Relaxed structures from a DFT study of these cases:
- a 2-atom W cluster on bare MgO(100)
- a single W adatom on bare MgO(100)
- a 3-atom W cluster on bare MgO(100)
- a 4-atom W cluster on bare MgO(100)
- a 5-atom W cluster on bare MgO(100)
- a 6-atom W cluster on bare MgO(100)

They can include metastable forms and reference structures, such as a clean host or a free molecule. Learned potentials proposed many of the starting structures, and made any amorphous part.

A slab (Mg48O48W6), relaxed in rev-vdW-DF2 with the first 32 atoms held:
102
Lattice="11.8655 0 0 0 11.8655 0 0 0 22.7" pbc="T T F"
O 1.465 1.476 2
O 4.431 1.476 2
O 7.398 1.476 2
O 10.364 1.476 2
Mg 2.948 2.96 2.04
Mg 5.915 2.96 2.04
Mg 8.881 2.96 2.04
Mg 11.847 2.96 2.04
O 1.465 4.443 2
O 4.431 4.443 2
O 7.398 4.443 2
O 10.364 4.443 2
Mg 2.948 5.926 2.04
Mg 5.915 5.926 2.04
Mg 8.881 5.926 2.04
Mg 11.847 5.926 2.04
O 1.465 7.409 2
O 4.431 7.409 2
O 7.398 7.409 2
O 10.364 7.409 2
Mg 2.948 8.892 2.04
Mg 5.915 8.892 2.04
Mg 8.881 8.892 2.04
Mg 11.847 8.892 2.04
O 1.465 10.376 2
O 4.431 10.376 2
O 7.398 10.376 2
O 10.364 10.376 2
Mg 2.948 11.859 2.04
Mg 5.915 11.859 2.04
Mg 8.881 11.859 2.04
Mg 11.847 11.859 2.04
Mg 4.405 1.498 4.149
Mg 7.426 1.491 4.143
O 8.879 2.954 4.148
O 11.842 2.963 4.133
Mg 1.455 4.446 4.146
Mg 4.43 4.45 4.148
Mg 10.365 4.441 4.144
Mg 7.41 4.455 4.147
O 8.891 5.935 4.128
O 11.849 5.93 4.133
Mg 1.459 7.407 4.144
Mg 10.373 7.403 4.133
O 8.881 8.889 4.144
O 11.852 8.888 4.136
Mg 4.416 10.361 4.106
Mg 7.42 10.356 4.145
Mg 10.368 10.377 4.149
O 11.845 11.854 4.136
Mg 1.452 1.476 4.152
Mg 10.362 1.478 4.159
O 2.952 2.974 4.163
O 5.909 2.955 4.193
O 2.955 5.924 4.159
O 5.903 5.922 4.161
Mg 4.438 7.403 4.176
Mg 7.396 7.401 4.161
O 2.962 8.902 4.171
O 5.904 8.915 4.187
Mg 1.458 10.375 4.158
O 2.966 11.841 4.175
O 5.908 11.847 4.173
O 8.865 11.854 4.167
O 1.413 1.474 6.244
O 4.353 1.486 6.233
O 7.445 4.482 6.204
Mg 5.926 11.864 6.167
O 7.458 1.484 6.335
O 10.375 1.485 6.273
Mg 2.822 2.971 6.323
Mg 8.927 3.001 6.327
Mg 11.829 2.962 6.268
Mg 6.006 3.06 6.342
O 1.435 4.464 6.251
O 10.375 4.453 6.282
Mg 8.901 5.925 6.254
Mg 11.839 5.923 6.261
Mg 2.902 5.96 6.278
O 1.448 7.409 6.286
O 4.421 7.403 6.292
O 7.424 7.398 6.285
O 10.379 7.398 6.274
Mg 2.901 8.85 6.297
Mg 8.939 8.841 6.251
Mg 11.846 8.888 6.264
O 7.444 10.308 6.309
O 1.451 10.358 6.28
O 10.386 10.354 6.263
Mg 11.835 11.858 6.27
O 4.412 4.504 6.433
Mg 5.959 5.946 6.354
Mg 5.927 8.807 6.376
Mg 8.975 11.847 6.367
Mg 2.831 11.861 6.361
O 4.394 10.333 6.549
W 4.628 1.576 8.339
W 6.951 1.084 8.456
W 7.223 10.578 8.509
W 4.959 10.925 8.524
W 4.353 4.046 8.614
W 6.349 3.422 9.368

A slab (Mg48O48W6), relaxed in PBEsol with the first 32 atoms held:
102
Lattice="11.8655 0 0 0 11.8655 0 0 0 22.7" pbc="T T F"
O 1.465 1.476 2
O 4.431 1.476 2
O 7.398 1.476 2
O 10.364 1.476 2
Mg 2.948 2.96 2.04
Mg 5.915 2.96 2.04
Mg 8.881 2.96 2.04
Mg 11.847 2.96 2.04
O 1.465 4.443 2
O 4.431 4.443 2
O 7.398 4.443 2
O 10.364 4.443 2
Mg 2.948 5.926 2.04
Mg 5.915 5.926 2.04
Mg 8.881 5.926 2.04
Mg 11.847 5.926 2.04
O 1.465 7.409 2
O 4.431 7.409 2
O 7.398 7.409 2
O 10.364 7.409 2
Mg 2.948 8.892 2.04
Mg 5.915 8.892 2.04
Mg 8.881 8.892 2.04
Mg 11.847 8.892 2.04
O 1.465 10.376 2
O 4.431 10.376 2
O 7.398 10.376 2
O 10.364 10.376 2
Mg 2.948 11.859 2.04
Mg 5.915 11.859 2.04
Mg 8.881 11.859 2.04
Mg 11.847 11.859 2.04
O 2.942 0 4.148
O 11.854 0 4.148
Mg 4.436 1.472 4.139
Mg 7.398 1.47 4.119
Mg 10.36 1.472 4.139
O 5.918 2.96 4.116
O 8.878 2.96 4.116
Mg 4.436 4.447 4.139
Mg 7.398 4.449 4.119
Mg 10.36 4.447 4.14
O 2.942 5.919 4.148
O 5.919 5.934 4.119
O 8.877 5.934 4.119
O 11.854 5.919 4.148
Mg 1.465 7.411 4.138
Mg 4.439 7.414 4.126
Mg 7.398 7.412 4.124
Mg 10.357 7.414 4.126
O 2.953 8.892 4.123
O 5.918 8.892 4.124
O 8.877 8.892 4.124
O 11.842 8.892 4.123
Mg 1.465 10.373 4.137
Mg 4.439 10.371 4.125
Mg 7.398 10.372 4.124
Mg 10.357 10.37 4.126
O 5.919 11.85 4.119
O 8.877 11.85 4.119
Mg 1.465 1.478 4.157
O 0.005 2.96 4.213
O 2.924 2.96 4.213
Mg 1.465 4.441 4.157
O 4.488 1.445 6.219
O 10.307 1.445 6.219
Mg 5.954 2.959 6.205
Mg 8.841 2.959 6.206
O 4.488 4.474 6.22
O 10.307 4.474 6.22
Mg 5.932 5.932 6.218
Mg 8.863 5.933 6.218
Mg 3.01 6 6.247
Mg 11.785 6 6.247
Mg 2.946 8.893 6.222
Mg 5.921 8.892 6.222
Mg 8.874 8.892 6.222
Mg 11.85 8.893 6.223
Mg 3.01 11.785 6.247
Mg 11.785 11.785 6.247
Mg 5.933 11.852 6.217
Mg 8.863 11.852 6.218
O 7.398 1.475 6.252
O 7.398 4.444 6.252
O 1.465 7.434 6.25
O 4.449 7.428 6.256
O 7.398 7.411 6.26
O 10.347 7.428 6.256
O 1.465 10.351 6.25
O 4.449 10.357 6.256
O 7.398 10.373 6.26
O 10.347 10.357 6.256
O 1.465 1.309 6.431
Mg 3.157 2.959 6.383
Mg 11.639 2.959 6.383
O 1.465 4.611 6.433
W 1.464 1.815 8.431
W 1.466 4.103 8.43
W 3.174 2.952 10.123
W 11.62 2.962 10.121
W 1.46 1.579 10.979
W 1.467 4.338 10.976

A slab (Mg48O48W6), relaxed in rev-vdW-DF2 with the first 32 atoms held:
102
Lattice="11.8655 0 0 0 11.8655 0 0 0 22.7" pbc="T T F"
O 1.465 1.476 2
O 4.431 1.476 2
O 7.398 1.476 2
O 10.364 1.476 2
Mg 2.948 2.96 2.04
Mg 5.915 2.96 2.04
Mg 8.881 2.96 2.04
Mg 11.847 2.96 2.04
O 1.465 4.443 2
O 4.431 4.443 2
O 7.398 4.443 2
O 10.364 4.443 2
Mg 2.948 5.926 2.04
Mg 5.915 5.926 2.04
Mg 8.881 5.926 2.04
Mg 11.847 5.926 2.04
O 1.465 7.409 2
O 4.431 7.409 2
O 7.398 7.409 2
O 10.364 7.409 2
Mg 2.948 8.892 2.04
Mg 5.915 8.892 2.04
Mg 8.881 8.892 2.04
Mg 11.847 8.892 2.04
O 1.465 10.376 2
O 4.431 10.376 2
O 7.398 10.376 2
O 10.364 10.376 2
Mg 2.948 11.859 2.04
Mg 5.915 11.859 2.04
Mg 8.881 11.859 2.04
Mg 11.847 11.859 2.04
Mg 7.398 1.471 4.136
O 5.918 2.96 4.134
O 8.878 2.96 4.134
Mg 7.398 4.448 4.136
O 5.918 5.934 4.137
O 8.877 5.934 4.137
Mg 4.439 7.414 4.142
Mg 7.398 7.412 4.141
Mg 10.357 7.414 4.143
O 2.953 8.892 4.141
O 5.918 8.892 4.142
O 8.878 8.892 4.142
O 11.843 8.892 4.141
Mg 4.438 10.371 4.142
Mg 7.398 10.373 4.141
Mg 10.357 10.371 4.142
O 5.918 11.851 4.137
O 8.877 11.851 4.137
O 2.941 0 4.164
O 11.854 0 4.164
Mg 1.465 1.478 4.168
Mg 4.435 1.473 4.156
Mg 10.36 1.473 4.156
O 0.006 2.96 4.224
O 2.924 2.96 4.224
Mg 1.465 4.441 4.168
Mg 4.435 4.446 4.156
Mg 10.36 4.446 4.157
O 2.941 5.919 4.164
O 11.854 5.919 4.164
Mg 1.465 7.412 4.153
Mg 1.465 10.373 4.153
O 4.48 1.448 6.248
O 10.315 1.448 6.248
Mg 5.949 2.96 6.244
Mg 8.846 2.959 6.244
O 4.48 4.471 6.249
O 10.315 4.471 6.249
O 7.398 1.475 6.283
O 7.398 4.444 6.283
Mg 5.931 5.931 6.256
Mg 8.865 5.931 6.256
Mg 3.007 5.995 6.278
Mg 11.789 5.995 6.279
O 1.465 7.43 6.28
O 4.447 7.426 6.286
O 7.398 7.411 6.29
O 10.348 7.427 6.286
Mg 2.946 8.893 6.261
Mg 5.921 8.892 6.26
Mg 8.875 8.892 6.26
Mg 11.85 8.893 6.261
O 1.465 10.355 6.28
O 4.447 10.358 6.286
O 7.398 10.374 6.29
O 10.348 10.358 6.286
Mg 3.007 11.79 6.278
Mg 11.789 11.79 6.278
Mg 5.931 11.853 6.256
Mg 8.865 11.853 6.256
Mg 3.137 2.959 6.41
Mg 11.658 2.959 6.41
O 1.465 1.329 6.463
O 1.466 4.591 6.464
W 1.462 1.813 8.498
W 1.464 4.105 8.497
W 3.178 2.954 10.217
W 11.601 2.961 10.201
W 1.45 1.569 11.061
W 1.456 4.349 11.059
